Relaxed surfaces of RhSb2 (P21/c)

Miller indices refer to the conventional cell with roughly a = 6.6 Å, b = 6.6 Å, c = 6.7 Å, beta = 116.8°. A slab's termination, or an adsorbate's site, needn't be the most stable one. Unless it was free, the lattice is the bulk crystal's, which may come from another functional.

A (100) slab (8 Rh and 16 Sb atoms), relaxed in r2SCAN:
24
Lattice="6.6059 0 0 0 6.7383 0 0 0 24.4871" pbc="T T F"
Sb 0.938 3.13 7.297
Sb 2.365 6.499 7.297
Rh 0.057 0.789 7.999
Rh 3.246 4.159 7.999
Sb 4.231 1.753 8.227
Sb 5.678 5.122 8.227
Sb 0.922 1.664 10.211
Sb 2.381 5.033 10.211
Rh 3.318 2.614 10.615
Rh 6.591 5.983 10.615
Sb 4.203 0.195 11.352
Sb 5.706 3.564 11.352
Sb 2.403 2.747 13.135
Sb 0.9 6.116 13.135
Rh 3.288 0.328 13.872
Rh 0.015 3.697 13.872
Sb 5.684 1.278 14.276
Sb 4.225 4.647 14.276
Sb 2.375 1.189 16.26
Sb 0.928 4.558 16.26
Rh 6.549 2.152 16.488
Rh 3.36 5.522 16.488
Sb 4.241 3.181 17.19
Sb 5.668 6.55 17.19

A (100) slab with H added as an adsorbate (1 H, 8 Rh and 16 Sb atoms), relaxed in r2SCAN with the first 12 atoms held:
25
Lattice="6.6059 0 0 0 6.7383 0 0 0 24.4871" pbc="T T F"
Sb 0.938 3.13 6.047
Sb 2.365 6.499 6.047
Rh 0.057 0.789 6.749
Rh 3.246 4.159 6.749
Sb 4.231 1.753 6.977
Sb 5.678 5.122 6.977
Sb 0.922 1.664 8.961
Sb 2.381 5.033 8.961
Rh 3.318 2.614 9.365
Rh 6.591 5.983 9.365
Sb 4.203 0.195 10.102
Sb 5.706 3.564 10.102
Sb 2.397 2.738 11.883
Sb 0.897 6.101 11.889
Rh 3.289 0.315 12.623
Rh 0.015 3.691 12.61
Sb 5.686 1.261 13.043
Sb 4.223 4.631 13.033
Sb 2.413 1.253 14.991
Sb 0.94 4.608 14.994
Rh 3.36 5.566 15.23
Rh 0.001 2.263 15.311
Sb 5.646 6.591 15.855
Sb 4.232 3.227 15.995
H 0.406 2.414 16.832

A (100) slab with H added as an adsorbate (1 H, 8 Rh and 16 Sb atoms), relaxed in r2SCAN with the first 12 atoms held:
25
Lattice="6.6059 0 0 0 6.7383 0 0 0 24.4871" pbc="T T F"
Sb 0.938 3.13 6.047
Sb 2.365 6.499 6.047
Rh 0.057 0.789 6.749
Rh 3.246 4.159 6.749
Sb 4.231 1.753 6.977
Sb 5.678 5.122 6.977
Sb 0.922 1.664 8.961
Sb 2.381 5.033 8.961
Rh 3.318 2.614 9.365
Rh 6.591 5.983 9.365
Sb 4.203 0.195 10.102
Sb 5.706 3.564 10.102
Sb 2.425 2.726 11.887
Sb 0.917 6.119 11.898
Rh 3.307 0.312 12.638
Rh 0.036 3.697 12.605
Sb 5.695 1.309 13.001
Sb 4.241 4.633 13.019
Sb 0.989 4.428 14.995
Sb 2.404 1.068 15.093
Rh 6.575 2.034 15.255
Rh 3.387 5.389 15.278
Sb 4.29 3.054 15.956
Sb 5.718 6.385 15.971
H 6.082 6.243 17.639

A (100) slab with CO added as an adsorbate (1 C, 1 O, 8 Rh and 16 Sb atoms), relaxed in r2SCAN with the first 12 atoms held:
26
Lattice="6.6059 0 0 0 6.7383 0 0 0 24.4871" pbc="T T F"
Sb 0.938 3.13 6.047
Sb 2.365 6.499 6.047
Rh 0.057 0.789 6.749
Rh 3.246 4.159 6.749
Sb 4.231 1.753 6.977
Sb 5.678 5.122 6.977
Sb 0.922 1.664 8.961
Sb 2.381 5.033 8.961
Rh 3.318 2.614 9.365
Rh 6.591 5.983 9.365
Sb 4.203 0.195 10.102
Sb 5.706 3.564 10.102
Sb 2.411 2.769 11.885
Sb 0.909 6.125 11.873
Rh 3.288 0.331 12.622
Rh 0.008 3.708 12.625
Sb 5.688 1.271 13.027
Sb 4.22 4.645 13.126
Sb 2.397 1.338 14.886
Sb 0.859 4.64 14.951
Rh 6.561 2.205 15.201
Rh 3.295 5.675 15.439
Sb 4.285 3.178 15.985
Sb 5.761 6.616 16.065
C 2.834 5.917 17.224
O 2.574 6.025 18.334
